Relaxed structures from a DFT study of these cases:
- an O vacancy with added H near the interface of amorphous Al2O3 on β-Ga2O3(-201)
- an O vacancy near the interface of amorphous Al2O3 on β-Ga2O3(-201)

They can include metastable forms and reference structures, such as a clean host or a free molecule. Learned potentials proposed many of the starting structures, and made any amorphous part.

A periodic cell (Al48Ga60HO161, charge +1), relaxed in r2SCAN:
270
Lattice="10.5862 0 0 0.3246 10.5813 0 0 0 25.3893" pbc="T T T"
Al 0.472 9.937 0.04
Ga 5.974 8.684 0.129
Ga 3.688 6.657 0.228
Ga 7.838 0.147 0.431
Ga 9.886 2.258 0.359
Ga 1.7 4.236 0.448
O 3.389 4.854 0.822
O 5.456 6.942 0.788
O 7.612 9.076 1.035
O 0.995 2.672 1.086
O 6.212 4.017 1.15
O 0.412 5.518 1.075
O 4.769 9.953 1.103
O 9.598 0.474 1.187
O 3.89 1.914 1.234
O 8.396 6.136 1.165
O 6.651 1.433 1.257
O 2.613 7.693 1.284
O 10.494 8.493 1.315
O 1.855 10.43 1.318
O 8.821 3.389 1.414
Ga 6.462 5.882 2.023
Ga 4.346 3.758 2.088
Ga 2.082 1.599 2.234
Ga 1.044 7.184 2.248
Ga 8.695 8.023 2.189
Ga 3.218 9.274 2.168
Ga 5.072 0.789 2.417
Ga 7.273 2.896 2.476
Ga 9.383 4.946 2.485
Ga 10.846 10.109 2.637
O 4.944 5.306 3.129
O 2.768 3.207 3.165
O 7.125 7.358 3.158
O 3.32 0.383 3.297
O 5.507 2.523 3.33
O 9.897 6.713 3.262
O 7.664 4.636 3.356
O 2.076 6.027 3.43
O 4.289 8.185 3.419
O 1.493 8.828 3.411
O 0.633 1.075 3.493
O 9.261 9.444 3.46
O 6.457 10.254 3.51
O 8.325 1.764 3.598
O 10.523 3.926 3.573
Ga 3.787 6.492 3.955
Ga 5.989 8.533 4.013
Ga 10.009 2.261 4.149
Ga 1.662 4.354 4.07
Ga 7.795 0.099 4.156
Ga 9.748 6.88 5.131
Ga 3.187 0.52 5.152
Ga 5.371 2.646 5.188
Ga 7.551 4.766 5.203
Ga 1.377 8.95 5.25
O 4.887 0.959 5.719
O 9.255 5.206 5.73
O 0.841 7.276 5.747
O 7.066 3.081 5.753
O 3.06 9.434 5.758
O 4.213 3.838 5.935
O 1.484 4.483 5.935
O 6.399 5.961 5.94
O 3.658 6.604 5.865
O 8.601 8.054 5.945
O 5.856 8.71 5.898
O 7.682 0.257 5.997
O 2.053 1.71 5.964
O 9.863 2.385 5.998
O 10.787 10.161 5.983
Ga 4.841 5.38 6.932
Ga 7.045 7.487 6.949
Ga 4.091 8.348 6.937
Ga 0.496 1.129 6.982
Ga 8.099 2.022 7.008
Ga 2.669 3.247 6.966
Ga 10.281 4.138 6.981
Ga 1.891 6.228 6.953
Ga 9.226 9.584 6.982
Ga 6.247 10.479 6.968
O 9.309 0.77 8.006
O 6.541 1.437 8.009
O 0.907 2.892 7.992
O 8.725 3.564 8.016
O 3.093 5.017 7.982
O 0.343 5.65 8.011
O 5.268 7.122 7.968
O 2.521 7.772 7.965
O 7.451 9.225 7.987
O 4.71 9.885 7.987
O 1.524 0.064 8.232
O 3.703 2.187 8.206
O 5.874 4.321 8.205
O 8.07 6.426 8.213
O 10.256 8.522 8.226
Ga 3.228 0.5 8.756
Ga 5.388 2.642 8.767
Ga 7.563 4.759 8.779
Ga 9.768 6.842 8.784
Ga 1.371 8.954 8.77
Ga 0.774 3.034 9.842
Ga 2.951 5.148 9.842
Ga 5.149 7.257 9.825
Ga 7.335 9.354 9.84
Ga 9.187 0.895 9.855
O 0.283 1.361 10.437
O 2.467 3.468 10.414
O 4.64 5.594 10.424
O 6.835 7.683 10.427
O 9.017 9.802 10.431
O 3.103 0.636 10.626
O 8.039 2.095 10.643
O 5.267 2.762 10.632
O 10.204 4.221 10.637
O 7.449 4.886 10.65
O 3.984 8.436 10.612
O 1.23 9.085 10.637
O 6.178 10.559 10.616
O 1.804 6.331 10.666
O 9.646 6.98 10.655
Ga 1.333 0.27 11.626
Ga 6.465 1.52 11.625
Ga 3.514 2.401 11.649
Ga 8.65 3.651 11.635
Ga 4.622 9.977 11.61
Ga 5.667 4.524 11.651
Ga 0.235 5.758 11.68
Ga 7.869 6.617 11.683
Ga 2.435 7.864 11.65
Ga 10.068 8.728 11.662
O 10.682 10.289 12.649
O 4.719 1.164 12.708
O 1.97 1.796 12.658
O 6.875 3.276 12.674
O 4.114 3.948 12.662
O 9.084 5.392 12.749
O 6.305 6.042 12.703
O 8.514 8.149 12.669
O 2.848 9.597 12.657
O 0.649 7.522 12.79
O 5.656 8.907 12.834
O 7.497 0.457 12.867
O 9.655 2.63 12.928
O 1.269 4.679 12.868
O 3.437 6.845 12.951
Ga 9.2 0.911 13.369
Ga 0.808 2.998 13.383
Ga 2.95 5.144 13.443
Ga 5.143 7.257 13.443
Ga 7.35 9.341 13.369
Al 6.785 3.457 14.435
Al 2.758 9.694 14.419
Al 4.668 1.191 14.503
Al 9.014 5.413 14.572
Al 0.497 7.603 14.599
O 4.415 10.136 14.921
O 6.295 1.786 15.002
O 10.674 5.936 15.127
O 1.285 0.213 15.176
O 9.094 1.012 15.225
O 0.79 2.863 15.24
O 5.562 4.542 15.219
O 2.109 8.208 15.15
O 7.264 9.461 15.234
O 2.824 5.035 15.254
O 7.963 6.68 15.306
O 5.309 7.364 15.305
O 3.55 2.299 15.363
O 9.94 8.752 15.433
Al 6.385 6.043 15.901
Al 7.22 0.568 16.032
Al 1.95 1.657 15.984
H 8.022 3.483 16.094
Al 4.019 3.909 16.116
Al 5.519 9.027 16.148
Al 10.482 10.343 16.197
Al 9.904 2.65 16.326
Al 1.349 5.17 16.443
Al 8.418 8.173 16.358
O 8.074 2.776 16.86
Al 2.321 8.288 16.948
O 5.596 0.124 16.988
O 0.107 1.322 17.205
O 10.522 4.151 17.219
O 3.929 9.024 17.244
O 1.485 6.773 17.342
O 6.753 8.121 17.342
O 8.656 10.441 17.281
O 2.654 4.181 17.432
O 6.904 5.318 17.422
O 2.611 1.004 17.55
O 1.014 9.425 17.472
O 5.099 3.548 17.696
O 9.302 7.21 17.699
Al 4.095 0.11 17.91
Al 6.94 3.545 18.164
Al 1.105 0.375 18.319
Al 8.203 5.997 18.393
Al 3.798 4.133 18.742
Al 0.338 7.449 18.703
Al 7.794 0.493 18.906
Al 10.217 4.14 18.964
O 8.46 4.321 19.025
O 6.692 1.933 19.054
Al 6.612 8.282 19.126
O 4.415 0.447 19.641
O 10.709 5.774 19.568
O 2.092 7.907 19.624
O 4.169 5.582 19.658
O 7.473 6.835 19.749
O 4.906 8.363 19.703
O 7.534 9.622 19.757
O 9.153 0.684 19.937
O 0.46 2.888 19.876
O 10.294 8.593 19.94
O 1.185 0.162 19.985
O 3.486 2.933 19.997
Al 3.6 7.192 20.129
Al 5.244 2.074 20.228
Al 1.944 3.074 20.834
Al 4.427 9.733 20.806
Al 10.545 1.273 20.937
O 5.841 3.728 20.893
Al 1.233 9.091 20.889
Al 9.072 9.592 20.925
Al 5.043 5.304 21.323
Al 0.34 5.837 21.322
Al 7.996 6.499 21.421
O 1.677 4.671 21.673
O 9.257 5.242 21.843
O 4.102 6.863 21.802
O 2.933 9.425 21.774
O 5.445 1.477 21.924
O 10.619 10.232 21.949
O 1.58 1.825 21.965
O 0.922 7.344 22.011
O 8.661 8.029 21.956
O 6.414 6.229 22.086
O 5.565 9.317 22.079
O 9.511 2.208 22.25
O 8.16 10.552 22.334
Al 5.629 3.124 22.737
O 4.301 4.379 22.717
Al 6.174 0.071 22.75
Al 5.493 7.643 22.837
Al 8.909 3.736 22.905
Al 9.27 0.651 23.243
Al 2.672 4.756 23.173
O 7.202 3.697 23.469
Al 3.115 9.412 23.571
Al 1.747 1.721 23.693
Al 8.637 8.282 23.71
Al 0.997 7.371 23.752
O 6.925 7.956 24.002
O 3.066 0.534 24.102
O 2.078 3.409 24.154
O 2.219 6.134 24.211
O 4.28 8.161 24.191
O 9.884 7.034 24.251
O 1.538 8.955 24.272
O 0.246 1.028 24.37
O 5.283 2.408 24.381
O 9.763 4.144 24.417
O 9.422 9.726 24.419
O 6.202 10.495 24.499
O 8.267 1.672 24.682
Al 4.5 0.972 25.147
Al 6.823 2.879 25.139
Al 9.595 5.652 25.309

A periodic cell (Al48Ga60HO161, charge +1), relaxed in r2SCAN:
270
Lattice="10.5862 0 0 0.3246 10.5813 0 0 0 25.3893" pbc="T T T"
Al 0.458 9.931 0.039
Ga 5.965 8.68 0.132
Ga 3.675 6.655 0.227
Ga 7.825 0.143 0.431
Ga 9.875 2.252 0.36
Ga 1.684 4.235 0.447
O 3.374 4.853 0.824
O 5.444 6.94 0.79
O 7.6 9.074 1.041
O 0.981 2.67 1.091
O 0.396 5.516 1.079
O 4.757 9.951 1.107
O 9.587 0.468 1.186
O 3.876 1.911 1.24
O 6.199 4.017 1.161
O 8.384 6.135 1.169
O 6.645 1.432 1.265
O 2.604 7.69 1.288
O 10.483 8.489 1.316
O 1.844 10.426 1.319
O 8.808 3.386 1.413
Ga 6.452 5.881 2.025
Ga 4.335 3.759 2.091
Ga 2.073 1.599 2.236
Ga 1.035 7.182 2.25
Ga 8.686 8.02 2.191
Ga 3.208 9.273 2.17
Ga 5.063 0.789 2.421
Ga 7.264 2.895 2.484
Ga 9.377 4.943 2.484
Ga 10.838 10.108 2.637
O 4.934 5.306 3.134
O 2.759 3.206 3.17
O 7.116 7.356 3.162
O 3.311 0.382 3.3
O 5.499 2.522 3.336
O 9.89 6.712 3.265
O 7.66 4.635 3.36
O 2.066 6.028 3.436
O 4.281 8.186 3.424
O 1.485 8.827 3.413
O 0.625 1.072 3.495
O 9.254 9.442 3.463
O 6.449 10.254 3.514
O 8.319 1.763 3.603
O 10.515 3.925 3.578
Ga 3.779 6.493 3.958
Ga 5.982 8.532 4.016
Ga 1.654 4.354 4.074
Ga 7.789 0.098 4.158
Ga 10.003 2.259 4.154
Ga 9.747 6.88 5.134
Ga 3.185 0.521 5.154
Ga 5.368 2.648 5.192
Ga 7.551 4.767 5.207
Ga 1.375 8.951 5.251
O 4.884 0.961 5.723
O 9.254 5.208 5.737
O 7.063 3.083 5.758
O 0.839 7.28 5.755
O 3.057 9.435 5.762
O 4.211 3.842 5.939
O 1.48 4.487 5.942
O 6.402 5.962 5.947
O 3.656 6.607 5.87
O 5.856 8.711 5.902
O 7.681 0.258 6
O 2.052 1.712 5.968
O 9.861 2.383 6.004
O 8.603 8.054 5.954
O 10.787 10.162 5.989
Ga 4.84 5.383 6.934
Ga 4.091 8.351 6.94
Ga 0.495 1.13 6.984
Ga 8.098 2.022 7.013
Ga 2.668 3.251 6.969
Ga 10.28 4.142 6.987
Ga 1.889 6.232 6.962
Ga 7.046 7.49 6.953
Ga 9.226 9.586 6.986
Ga 6.247 10.482 6.969
O 9.307 0.766 8.016
O 6.539 1.441 8.009
O 0.908 2.893 7.994
O 8.723 3.568 8.016
O 3.094 5.023 7.989
O 0.339 5.658 8.02
O 5.271 7.125 7.973
O 2.522 7.776 7.972
O 7.455 9.231 7.993
O 4.712 9.887 7.988
O 1.524 0.066 8.234
O 3.706 2.194 8.209
O 5.873 4.327 8.208
O 8.07 6.434 8.226
O 10.254 8.53 8.243
Ga 3.23 0.505 8.749
Ga 5.391 2.647 8.771
Ga 7.563 4.761 8.779
Ga 9.766 6.851 8.796
Ga 1.373 8.958 8.778
Ga 0.781 3.031 9.844
Ga 5.157 7.257 9.828
Ga 7.337 9.369 9.844
Ga 9.192 0.883 9.866
Ga 2.963 5.153 9.851
O 0.289 1.355 10.438
O 2.473 3.472 10.413
O 4.65 5.599 10.44
O 6.842 7.698 10.435
O 9.016 9.793 10.473
O 5.86 0.003 10.602
O 3.108 0.641 10.617
O 8.044 2.104 10.625
O 5.28 2.78 10.637
O 10.214 4.232 10.616
O 3.997 8.441 10.616
O 1.236 9.085 10.648
O 7.457 4.896 10.651
O 1.808 6.339 10.674
O 9.636 7 10.68
Ga 1.344 0.267 11.626
Ga 6.473 1.547 11.623
Ga 3.524 2.412 11.647
Ga 8.664 3.651 11.622
Ga 4.631 10 11.595
Ga 5.683 4.527 11.686
Ga 0.248 5.752 11.681
Ga 7.874 6.614 11.661
Ga 2.444 7.876 11.65
Ga 10.068 8.718 11.706
O 1.989 1.792 12.648
O 4.73 1.179 12.697
O 6.921 3.295 12.697
O 4.117 3.959 12.658
O 9.124 5.374 12.734
O 6.314 6.072 12.698
O 2.867 9.604 12.659
O 10.697 10.277 12.663
O 7.522 0.48 12.833
O 0.64 7.525 12.815
O 8.473 8.121 12.78
O 5.669 8.946 12.821
O 9.696 2.616 12.883
O 1.288 4.678 12.869
O 3.438 6.862 12.956
Ga 9.218 0.918 13.352
Ga 0.837 2.99 13.388
Ga 2.963 5.154 13.449
Ga 5.143 7.298 13.408
Ga 7.334 9.418 13.41
H 8.051 7.199 14.278
Al 2.811 9.711 14.422
Al 4.687 1.223 14.497
Al 6.935 3.424 14.501
Al 9.159 5.202 14.55
Al 0.512 7.604 14.634
O 4.463 10.158 14.919
O 6.316 1.79 14.961
O 1.347 0.264 15.144
O 10.728 5.918 15.13
O 8.018 6.613 15.072
O 9.144 0.982 15.204
O 0.768 2.911 15.235
O 5.629 4.525 15.162
O 2.132 8.237 15.158
O 2.878 5.068 15.264
O 5.397 7.407 15.267
O 7.296 9.533 15.271
O 3.557 2.321 15.355
O 9.979 8.785 15.458
Al 6.41 6.033 15.794
Al 1.932 1.735 16.018
Al 7.298 0.762 16.126
Al 4.067 3.919 16.088
Al 10.664 10.379 16.079
Al 5.583 9.091 16.152
Al 9.746 2.665 16.288
Al 1.359 5.147 16.442
Al 8.496 8.576 16.647
O 7.989 2.429 16.91
O 5.621 0.191 17.02
Al 2.36 8.295 16.96
O 0.137 1.354 17.144
O 10.477 4.154 17.202
O 3.969 9.046 17.238
O 7.033 5.324 17.254
O 1.5 6.776 17.338
O 8.645 10.318 17.318
O 2.65 4.146 17.415
O 6.781 8.176 17.365
O 1.075 9.466 17.441
O 2.623 1.039 17.558
O 5.13 3.612 17.655
O 9.309 7.275 17.702
Al 4.105 0.14 17.918
Al 6.996 3.462 18.039
Al 1.103 0.417 18.308
Al 8.219 6.004 18.34
Al 3.81 4.132 18.721
Al 0.354 7.438 18.712
Al 7.757 0.52 18.92
Al 10.192 4.119 18.943
O 8.435 4.302 18.961
O 6.641 1.941 19.101
Al 6.594 8.277 19.149
O 10.679 5.764 19.555
O 2.084 7.902 19.619
O 4.394 0.445 19.661
O 4.159 5.575 19.66
O 7.462 6.808 19.713
O 4.892 8.351 19.717
O 7.52 9.622 19.768
O 9.131 0.692 19.933
O 0.449 2.883 19.865
O 10.293 8.599 19.927
O 1.164 0.171 19.974
O 3.486 2.938 19.981
Al 3.587 7.181 20.137
Al 5.231 2.081 20.264
Al 1.939 3.071 20.818
Al 4.408 9.73 20.812
Al 10.527 1.277 20.932
Al 1.221 9.103 20.879
Al 9.059 9.592 20.916
O 5.816 3.722 20.953
Al 5.022 5.296 21.341
Al 0.319 5.823 21.313
Al 7.979 6.487 21.396
O 1.663 4.664 21.663
O 9.235 5.229 21.829
O 4.077 6.856 21.812
O 2.91 9.422 21.774
O 8.645 8.018 21.937
O 10.604 10.232 21.942
O 5.418 1.471 21.955
O 1.571 1.828 21.957
O 0.901 7.331 22.002
O 6.398 6.239 22.07
O 5.542 9.314 22.089
O 9.495 2.206 22.251
O 8.145 10.541 22.338
Al 6.159 0.065 22.758
Al 5.608 3.128 22.762
O 4.281 4.391 22.752
Al 5.477 7.639 22.839
Al 8.889 3.732 22.909
Al 9.256 0.646 23.242
Al 2.645 4.755 23.174
O 7.188 3.699 23.491
Al 3.099 9.406 23.572
Al 1.733 1.718 23.686
Al 0.976 7.366 23.742
Al 8.621 8.28 23.693
O 6.911 7.954 23.999
O 3.052 0.529 24.102
O 2.054 3.405 24.154
O 2.191 6.129 24.215
O 9.864 7.031 24.244
O 4.263 8.155 24.195
O 1.521 8.948 24.268
O 0.234 1.023 24.367
O 5.269 2.408 24.403
O 9.751 4.145 24.414
O 9.409 9.719 24.415
O 6.192 10.491 24.508
O 8.256 1.666 24.683
Al 4.484 0.967 25.153
Al 6.813 2.877 25.153
Al 9.579 5.652 25.307

A periodic cell (Al48Ga60HO161, charge +3), relaxed in HSE06:
270
Lattice="10.5862 0 0 0.3246 10.5813 0 0 0 25.3893" pbc="T T T"
Al 0.448 9.96 0.044
Ga 5.97 8.708 0.129
Ga 3.689 6.682 0.232
Ga 7.837 0.167 0.44
Ga 9.889 2.267 0.377
Ga 1.712 4.261 0.418
O 3.399 4.874 0.794
O 5.458 6.965 0.77
O 1.017 2.689 1.043
O 0.426 5.541 1.046
O 7.608 9.095 1.022
O 4.767 9.98 1.092
O 9.596 0.489 1.185
O 6.219 4.037 1.18
O 8.408 6.154 1.173
O 6.666 1.459 1.275
O 3.884 1.92 1.27
O 2.619 7.713 1.285
O 10.492 8.512 1.316
O 1.853 10.447 1.319
O 8.816 3.401 1.408
Ga 6.465 5.908 2.012
Ga 4.348 3.784 2.09
Ga 2.088 1.622 2.233
Ga 1.051 7.199 2.238
Ga 8.703 8.043 2.184
Ga 3.217 9.294 2.173
Ga 5.08 0.814 2.439
Ga 7.287 2.917 2.51
Ga 9.391 4.961 2.476
Ga 10.862 10.121 2.636
O 2.773 3.234 3.148
O 4.952 5.329 3.108
O 7.135 7.375 3.139
O 3.338 0.386 3.304
O 5.527 2.533 3.346
O 9.922 6.719 3.26
O 7.694 4.643 3.369
O 2.091 6.048 3.428
O 4.307 8.202 3.416
O 1.51 8.842 3.406
O 9.274 9.46 3.45
O 0.642 1.095 3.473
O 6.476 10.267 3.51
O 8.347 1.777 3.611
O 10.537 3.938 3.561
Ga 3.804 6.508 3.94
Ga 6.008 8.545 4.001
Ga 10.032 2.275 4.147
Ga 1.672 4.374 4.054
Ga 7.815 0.11 4.151
Ga 9.815 6.859 5.128
Ga 3.253 0.497 5.157
Ga 5.436 2.625 5.2
Ga 7.621 4.745 5.212
Ga 1.444 8.931 5.241
O 4.948 0.941 5.731
O 9.319 5.192 5.745
O 7.127 3.066 5.765
O 0.902 7.266 5.753
O 3.122 9.414 5.763
O 4.28 3.815 5.943
O 1.538 4.469 5.928
O 6.478 5.942 5.949
O 3.726 6.586 5.855
O 5.924 8.694 5.896
O 7.747 0.237 6
O 2.121 1.69 5.958
O 9.93 2.36 6.001
O 8.683 8.03 5.969
O 10.869 10.135 6.007
Ga 2.735 3.225 6.943
Ga 4.909 5.364 6.904
Ga 1.96 6.205 6.937
Ga 7.115 7.472 6.933
Ga 4.17 8.328 6.925
Ga 0.576 1.113 6.966
Ga 8.169 1.994 7.003
Ga 10.356 4.117 6.982
Ga 9.298 9.568 6.972
Ga 6.317 10.462 6.971
O 2.607 7.741 7.945
O 9.377 0.738 8.018
O 6.61 1.421 8.008
O 0.987 2.871 7.989
O 8.802 3.531 8.003
O 3.154 4.992 7.967
O 0.408 5.64 8.013
O 5.352 7.103 7.966
O 7.528 9.212 8
O 4.787 9.859 7.99
O 1.615 0.063 8.236
O 3.762 2.171 8.207
O 5.94 4.316 8.187
O 8.134 6.422 8.231
O 10.328 8.527 8.258
Ga 5.451 2.635 8.729
Ga 7.641 4.731 8.718
Ga 1.472 8.941 8.7
Ga 3.322 0.482 8.755
Ga 9.835 6.838 8.756
Ga 0.894 2.963 9.835
Ga 3.033 5.091 9.813
Ga 5.27 7.187 9.81
Ga 7.424 9.327 9.841
Ga 9.293 0.827 9.855
O 0.389 1.295 10.434
O 2.574 3.427 10.449
O 4.706 5.547 10.416
O 6.944 7.662 10.461
O 9.104 9.732 10.5
O 5.353 2.759 10.585
O 10.307 4.132 10.617
O 7.555 4.811 10.594
O 4.12 8.345 10.637
O 1.412 9.038 10.581
O 6.256 10.51 10.637
O 3.249 0.576 10.65
O 8.156 1.98 10.724
O 1.9 6.276 10.669
O 9.72 6.989 10.671
Ga 5.81 4.467 11.529
Ga 10.338 8.678 11.511
Ga 1.487 0.242 11.609
Ga 6.543 1.445 11.65
Ga 8.731 3.577 11.65
Ga 0.343 5.654 11.614
Ga 7.942 6.524 11.623
Ga 2.572 7.788 11.641
Ga 4.75 9.86 11.608
Ga 3.633 2.33 11.656
O 2.053 1.774 12.64
O 9.2 5.283 12.604
O 6.362 5.971 12.599
O 2.995 9.557 12.639
O 10.827 10.204 12.595
O 6.906 3.22 12.669
O 0.74 7.542 12.748
O 4.926 1.424 12.793
O 4.271 3.895 12.801
O 7.6 0.258 12.864
O 1.384 4.642 12.859
O 5.805 8.85 12.86
O 9.73 2.579 12.955
O 3.539 6.809 13.001
Ga 9.291 0.827 13.205
O 8.512 7.664 13.216
Ga 0.886 2.967 13.371
Ga 5.281 7.188 13.427
Ga 3.025 5.128 13.513
Ga 7.474 9.197 13.557
Al 5.592 2.944 13.865
Al 9.045 6.047 14.189
Al 2.88 9.655 14.387
Al 0.535 7.718 14.556
O 10.641 6.095 15.009
O 4.497 9.911 14.978
O 1.427 0.225 15.113
O 9.258 0.799 15.056
O 6.238 1.67 15.057
O 0.857 2.891 15.238
O 5.336 4.25 15.177
O 2.122 8.242 15.154
O 2.766 5.033 15.311
O 7.907 5.447 15.264
O 5.548 7.206 15.292
O 7.31 9.513 15.375
O 9.963 8.804 15.453
Al 4.767 0.881 15.555
O 3.558 2.19 15.574
Al 7.635 0.879 15.838
Al 6.298 5.624 15.801
H 7.837 3.439 16.044
Al 10.77 10.336 15.953
Al 1.918 1.641 16.092
Al 3.881 3.873 16.242
Al 5.512 8.863 16.238
Al 10.037 2.798 16.341
O 8.262 2.652 16.421
Al 1.282 5.237 16.446
Al 8.422 8.769 16.743
Al 2.253 8.261 16.962
O 5.267 0.122 17.066
O 0.159 1.351 17.096
O 10.464 4.271 17.216
O 3.878 8.833 17.301
O 8.503 10.556 17.32
O 1.366 6.804 17.355
O 0.973 9.457 17.422
O 2.481 4.181 17.479
O 6.558 5.436 17.538
O 6.744 8.281 17.487
O 2.53 0.862 17.628
O 9.188 7.382 17.688
O 4.892 3.606 17.77
Al 4.23 10.46 18.123
Al 0.964 0.367 18.348
Al 7.999 6.162 18.255
Al 6.552 3.857 18.643
Al 0.241 7.514 18.726
Al 3.617 4.227 18.806
Al 7.665 0.629 18.95
O 8.336 4.467 18.891
O 6.565 2.019 19.038
Al 10.085 4.269 18.961
Al 6.523 8.383 19.246
O 3.934 5.724 19.64
O 10.611 5.871 19.584
O 1.979 8.031 19.608
O 7.392 6.915 19.746
O 4.788 8.514 19.731
O 4.288 0.513 19.755
O 7.447 9.74 19.805
O 9.075 0.778 19.913
O 0.32 2.996 19.874
O 10.197 8.691 19.923
O 1.083 0.23 20.01
O 3.357 3.009 20.054
Al 5.085 2.163 20.184
Al 3.465 7.323 20.154
O 5.769 4.006 20.311
Al 1.8 3.142 20.843
Al 1.122 9.164 20.913
Al 8.99 9.678 20.937
Al 4.319 9.815 20.915
Al 10.439 1.346 20.951
Al 4.991 5.42 21.196
Al 0.259 5.895 21.335
Al 7.947 6.556 21.403
O 1.603 4.738 21.674
O 9.179 5.282 21.833
O 4.074 6.952 21.784
O 2.833 9.463 21.817
O 5.462 1.709 21.909
O 8.602 8.087 21.946
O 10.529 10.292 21.947
O 1.47 1.885 21.965
O 0.859 7.404 22
O 6.356 6.275 22.051
O 5.502 9.433 22.124
O 7.778 0.051 22.337
O 9.427 2.261 22.259
O 4.301 4.386 22.545
Al 6.129 0.202 22.752
Al 5.463 7.709 22.842
Al 8.846 3.784 22.926
Al 5.53 3.17 22.953
Al 2.668 4.804 23.116
Al 9.219 0.704 23.262
O 7.131 3.733 23.49
Al 3.075 9.443 23.61
Al 1.709 1.764 23.686
Al 0.978 7.399 23.744
Al 8.609 8.321 23.704
O 6.894 7.997 23.985
O 3.039 0.577 24.096
O 2.113 3.451 24.111
O 2.232 6.172 24.165
O 9.862 7.071 24.236
O 4.256 8.2 24.194
O 1.502 8.978 24.285
O 0.215 1.064 24.366
O 9.723 4.196 24.402
O 9.387 9.765 24.415
O 5.234 2.447 24.502
O 6.178 10.564 24.491
O 8.249 1.707 24.693
Al 4.458 0.956 25.198
Al 6.831 2.874 25.224
Al 9.594 5.691 25.304
